Relaxed structures from a DFT study of Si2Cl6 adsorbed on Si/Ti-terminated Ti5Si3(0001)

They can include metastable forms and reference structures, such as a clean host or a free molecule. Learned potentials proposed many of the starting structures, and made any amorphous part.

A slab (Cl6Si38Ti54, net moment 2.8 μB), relaxed in rev-vdW-DF2 with the first 48 atoms held:
98
Lattice="12.894 0 0 -6.447 11.1665 0 0 0 27.5" pbc="T T F"
Si 6.447 0.807 6
Si 2.525 1.458 6
Si 10.369 1.458 6
Ti 0 1.858 6
Ti 4.838 2.793 6
Ti 8.056 2.793 6
Si 0 4.529 6
Si 3.922 5.18 6
Si 8.972 5.18 6
Ti 6.447 5.58 6
Ti -1.609 6.515 6
Ti 1.609 6.515 6
Si 6.447 8.251 6
Si -2.525 8.902 6
Si 2.525 8.902 6
Ti 0 9.303 6
Ti -4.838 10.237 6
Ti 4.838 10.237 6
Ti 4.298 0 7.276
Ti 8.596 0 7.276
Ti -2.149 3.722 7.276
Ti 2.149 3.722 7.276
Ti -4.298 7.444 7.276
Ti 4.298 7.444 7.276
Ti 1.609 0.929 8.552
Ti 11.285 0.929 8.552
Ti 6.447 1.864 8.552
Si 3.922 2.264 8.552
Si 8.972 2.264 8.552
Si 0 2.915 8.552
Ti 4.838 4.651 8.552
Ti 8.056 4.651 8.552
Ti 0 5.586 8.552
Si -2.525 5.987 8.552
Si 2.525 5.987 8.552
Si 6.447 6.637 8.552
Ti -1.609 8.373 8.552
Ti 1.609 8.373 8.552
Ti 6.447 9.308 8.552
Si -3.922 9.709 8.552
Si 3.922 9.709 8.552
Si 0 10.36 8.552
Ti 4.298 0 9.829
Ti 8.596 0 9.829
Ti -2.149 3.722 9.829
Ti 2.149 3.722 9.829
Ti -4.298 7.444 9.829
Ti 4.298 7.444 9.829
Ti 0 1.822 11.023
Ti 6.446 5.522 11.022
Si 6.447 0.769 11.083
Si 2.555 1.475 11.148
Si 10.337 1.476 11.149
Ti 4.875 2.807 11.054
Ti 8.017 2.808 11.051
Si 0 4.473 11.125
Si 3.903 5.191 11.067
Si 8.989 5.19 11.066
Ti -1.582 6.526 11.093
Ti 1.581 6.526 11.091
Si -2.563 8.922 11.113
Si 2.562 8.922 11.112
Ti -0.001 9.263 11.086
Ti -4.865 10.252 11.065
Ti 4.864 10.252 11.066
Si 6.447 8.211 11.183
Ti 4.321 0 12.535
Ti 2.192 3.757 12.519
Ti 10.702 3.76 12.519
Ti 4.276 7.402 12.526
Ti 8.618 7.399 12.526
Ti 2.126 11.164 12.535
Ti 4.832 4.649 13.447
Ti 8.061 4.649 13.448
Ti 6.447 1.833 13.467
Si 0 2.931 13.492
Ti 0 5.582 13.486
Ti -1.622 8.375 13.49
Ti 1.62 8.374 13.49
Ti 1.617 0.942 13.631
Ti 11.275 0.943 13.628
Si 3.97 2.284 13.619
Si 8.924 2.284 13.613
Si 6.447 6.551 13.574
Si -3.93 9.711 13.6
Si 3.93 9.711 13.604
Si -2.487 6.006 13.727
Si 2.488 6.005 13.724
Si 0 10.311 13.697
Ti 6.447 9.243 13.765
Si -0.007 0.101 15.688
Cl 6.458 8.294 15.885
Cl 1.788 1.42 16.063
Cl 11.097 1.439 16.051
Si 6.409 10.642 17.984
Cl 4.697 9.624 18.49
Cl -4.808 9.607 18.562
Cl -0.047 1.213 19.102

A slab (Cl6Si38Ti54, net moment 1.5 μB), relaxed in rev-vdW-DF2 with the first 48 atoms held:
98
Lattice="12.894 0 0 -6.447 11.1665 0 0 0 27.5" pbc="T T F"
Si 6.447 0.807 6
Si 2.525 1.458 6
Si 10.369 1.458 6
Ti 0 1.858 6
Ti 4.838 2.793 6
Ti 8.056 2.793 6
Si 0 4.529 6
Si 3.922 5.18 6
Si 8.972 5.18 6
Ti 6.447 5.58 6
Ti -1.609 6.515 6
Ti 1.609 6.515 6
Si 6.447 8.251 6
Si -2.525 8.902 6
Si 2.525 8.902 6
Ti 0 9.303 6
Ti -4.838 10.237 6
Ti 4.838 10.237 6
Ti 4.298 0 7.276
Ti 8.596 0 7.276
Ti -2.149 3.722 7.276
Ti 2.149 3.722 7.276
Ti -4.298 7.444 7.276
Ti 4.298 7.444 7.276
Ti 1.609 0.929 8.552
Ti 11.285 0.929 8.552
Ti 6.447 1.864 8.552
Si 3.922 2.264 8.552
Si 8.972 2.264 8.552
Si 0 2.915 8.552
Ti 4.838 4.651 8.552
Ti 8.056 4.651 8.552
Ti 0 5.586 8.552
Si -2.525 5.987 8.552
Si 2.525 5.987 8.552
Si 6.447 6.637 8.552
Ti -1.609 8.373 8.552
Ti 1.609 8.373 8.552
Ti 6.447 9.308 8.552
Si -3.922 9.709 8.552
Si 3.922 9.709 8.552
Si 0 10.36 8.552
Ti 4.298 0 9.829
Ti 8.596 0 9.829
Ti -2.149 3.722 9.829
Ti 2.149 3.722 9.829
Ti -4.298 7.444 9.829
Ti 4.298 7.444 9.829
Ti 0.002 1.823 11.049
Si 6.443 0.766 11.092
Si 2.555 1.472 11.075
Si 10.341 1.478 11.121
Ti 4.865 2.809 11.086
Ti 8.022 2.807 11.081
Si -0.002 4.48 11.105
Si 3.886 5.199 11.094
Si 8.992 5.194 11.082
Ti 6.441 5.548 11.077
Ti -1.589 6.524 11.078
Ti 1.571 6.527 11.064
Si 6.45 8.223 11.122
Si -2.563 8.919 11.098
Si 2.552 8.919 11.132
Ti -0.008 9.264 11.076
Ti -4.865 10.257 11.066
Ti 4.87 10.259 11.088
Ti 4.289 0.012 12.537
Ti 8.587 0.014 12.53
Ti 2.177 3.7 12.527
Ti 10.714 3.736 12.532
Ti 4.316 7.442 12.525
Ti 8.591 7.426 12.539
Ti 1.578 0.92 13.427
Ti 0.005 5.621 13.449
Ti 6.445 1.841 13.467
Ti 4.823 4.647 13.464
Ti 8.078 4.657 13.467
Ti -1.61 8.371 13.464
Ti 11.294 0.942 13.556
Si 0 2.935 13.573
Si 2.511 5.984 13.612
Ti 1.645 8.381 13.575
Ti 6.435 9.261 13.577
Si -3.947 9.716 13.632
Si 3.935 9.731 13.635
Si -0.005 10.323 13.644
Si 3.958 2.275 13.7
Si 8.932 2.283 13.672
Si -2.491 6.007 13.689
Si 6.446 6.573 13.668
Cl 11.627 1.126 16.135
Cl 1.926 8.139 16.181
Cl 6.35 9.052 16.234
Cl 8.022 0.292 16.921
Si 4.953 10.401 17.015
Si 2.672 9.775 17.269
Cl 5.631 10.695 18.945
Cl 2.425 9.185 19.22

A slab (Cl6Si38Ti54, net moment 1.5 μB), relaxed in rev-vdW-DF2 with the first 48 atoms held:
98
Lattice="12.894 0 0 -6.447 11.1665 0 0 0 27.5" pbc="T T F"
Si 6.447 0.807 6
Si 2.525 1.458 6
Si 10.369 1.458 6
Ti 0 1.858 6
Ti 4.838 2.793 6
Ti 8.056 2.793 6
Si 0 4.529 6
Si 3.922 5.18 6
Si 8.972 5.18 6
Ti 6.447 5.58 6
Ti -1.609 6.515 6
Ti 1.609 6.515 6
Si 6.447 8.251 6
Si -2.525 8.902 6
Si 2.525 8.902 6
Ti 0 9.303 6
Ti -4.838 10.237 6
Ti 4.838 10.237 6
Ti 4.298 0 7.276
Ti 8.596 0 7.276
Ti -2.149 3.722 7.276
Ti 2.149 3.722 7.276
Ti -4.298 7.444 7.276
Ti 4.298 7.444 7.276
Ti 1.609 0.929 8.552
Ti 11.285 0.929 8.552
Ti 6.447 1.864 8.552
Si 3.922 2.264 8.552
Si 8.972 2.264 8.552
Si 0 2.915 8.552
Ti 4.838 4.651 8.552
Ti 8.056 4.651 8.552
Ti 0 5.586 8.552
Si -2.525 5.987 8.552
Si 2.525 5.987 8.552
Si 6.447 6.637 8.552
Ti -1.609 8.373 8.552
Ti 1.609 8.373 8.552
Ti 6.447 9.308 8.552
Si -3.922 9.709 8.552
Si 3.922 9.709 8.552
Si 0 10.36 8.552
Ti 4.298 0 9.829
Ti 8.596 0 9.829
Ti -2.149 3.722 9.829
Ti 2.149 3.722 9.829
Ti -4.298 7.444 9.829
Ti 4.298 7.444 9.829
Si 6.45 0.771 11.088
Si 2.555 1.475 11.132
Si 10.341 1.474 11.079
Ti 0 1.825 11.06
Ti 4.873 2.807 11.073
Ti 8.031 2.808 11.083
Si 0.002 4.487 11.102
Si 3.901 5.192 11.08
Si 9.004 5.195 11.088
Ti 6.452 5.543 11.073
Ti -1.577 6.528 11.078
Ti 1.585 6.529 11.089
Si 6.447 8.217 11.132
Si -2.554 8.919 11.095
Si 2.563 8.921 11.102
Ti 0.006 9.268 11.078
Ti -4.868 10.255 11.093
Ti 4.866 10.254 11.06
Ti 4.309 0 12.532
Ti 8.597 0.015 12.533
Ti 2.174 3.739 12.533
Ti 10.732 3.714 12.533
Ti -4.293 7.435 12.532
Ti 4.296 7.414 12.533
Ti 11.319 0.909 13.425
Ti 6.462 1.842 13.463
Ti 8.083 4.65 13.463
Ti 4.822 4.66 13.464
Ti 0.005 5.577 13.472
Ti -1.599 8.368 13.46
Ti 1.62 8.374 13.472
Ti 1.645 0.944 13.583
Si 3.977 2.287 13.649
Si 0.007 2.899 13.609
Si 6.455 6.579 13.65
Ti 6.453 9.271 13.583
Si 3.94 9.711 13.609
Si 8.949 2.277 13.688
Si -2.486 5.998 13.666
Si 2.49 6.007 13.704
Si -3.933 9.715 13.659
Si 0.01 10.32 13.666
Cl 1.569 1.291 16.203
Cl 6.118 9.163 16.204
Cl -3.879 7.411 16.814
Cl -1.908 10.831 16.812
Si -5.035 8.991 17.374
Si -3.855 11.039 17.372
Cl 2.53 0.65 19.27
Cl 7.156 8.658 19.272

A slab (Cl6Si38Ti54, net moment 1.9 μB), relaxed in rev-vdW-DF2 with the first 48 atoms held:
98
Lattice="12.894 0 0 -6.447 11.1665 0 0 0 27.5" pbc="T T F"
Si 6.447 0.807 6
Si 2.525 1.458 6
Si 10.369 1.458 6
Ti 0 1.858 6
Ti 4.838 2.793 6
Ti 8.056 2.793 6
Si 0 4.529 6
Si 3.922 5.18 6
Si 8.972 5.18 6
Ti 6.447 5.58 6
Ti -1.609 6.515 6
Ti 1.609 6.515 6
Si 6.447 8.251 6
Si -2.525 8.902 6
Si 2.525 8.902 6
Ti 0 9.303 6
Ti -4.838 10.237 6
Ti 4.838 10.237 6
Ti 4.298 0 7.276
Ti 8.596 0 7.276
Ti -2.149 3.722 7.276
Ti 2.149 3.722 7.276
Ti -4.298 7.444 7.276
Ti 4.298 7.444 7.276
Ti 1.609 0.929 8.552
Ti 11.285 0.929 8.552
Ti 6.447 1.864 8.552
Si 3.922 2.264 8.552
Si 8.972 2.264 8.552
Si 0 2.915 8.552
Ti 4.838 4.651 8.552
Ti 8.056 4.651 8.552
Ti 0 5.586 8.552
Si -2.525 5.987 8.552
Si 2.525 5.987 8.552
Si 6.447 6.637 8.552
Ti -1.609 8.373 8.552
Ti 1.609 8.373 8.552
Ti 6.447 9.308 8.552
Si -3.922 9.709 8.552
Si 3.922 9.709 8.552
Si 0 10.36 8.552
Ti 4.298 0 9.829
Ti 8.596 0 9.829
Ti -2.149 3.722 9.829
Ti 2.149 3.722 9.829
Ti -4.298 7.444 9.829
Ti 4.298 7.444 9.829
Ti 4.874 10.257 11.034
Si 6.445 0.778 11.078
Si 2.56 1.478 11.137
Si 10.344 1.474 11.127
Ti 0.005 1.824 11.057
Ti 4.877 2.813 11.051
Ti 8.031 2.811 11.085
Si 0 4.485 11.106
Si 3.904 5.189 11.064
Si 9.002 5.199 11.088
Ti 6.451 5.544 11.068
Ti -1.577 6.53 11.088
Ti 1.587 6.531 11.093
Si 6.448 8.217 11.132
Si -2.554 8.919 11.095
Si 2.571 8.929 11.117
Ti 0.006 9.271 11.089
Ti -4.864 10.256 11.086
Ti 8.557 0.026 12.529
Ti 10.723 3.732 12.538
Ti 2.175 3.76 12.526
Ti -4.287 7.447 12.541
Ti 4.286 7.385 12.519
Ti -2.134 11.152 12.535
Ti 4.832 4.659 13.448
Ti 6.458 1.84 13.463
Ti 8.089 4.662 13.472
Ti 0.002 5.576 13.474
Ti -1.633 8.389 13.477
Ti 1.61 8.372 13.472
Si 3.905 9.698 13.512
Ti 11.315 0.897 13.551
Ti 1.632 0.957 13.574
Si 3.981 2.288 13.591
Si 0.001 2.907 13.58
Si 6.457 6.587 13.634
Ti 6.426 9.3 13.561
Si 8.946 2.282 13.681
Si -2.486 6.012 13.694
Si 2.483 6.009 13.731
Si -3.962 9.736 13.669
Si -0.002 10.313 13.707
Cl 2.086 1.718 16.147
Cl 5.898 8.751 16.124
Cl 11.062 0.839 16.22
Si 5.875 10.587 17.1
Cl -3.5 9.82 17.35
Si 1.608 0.188 17.462
Cl 5.017 10.206 18.932
Cl 1.701 1.018 19.336
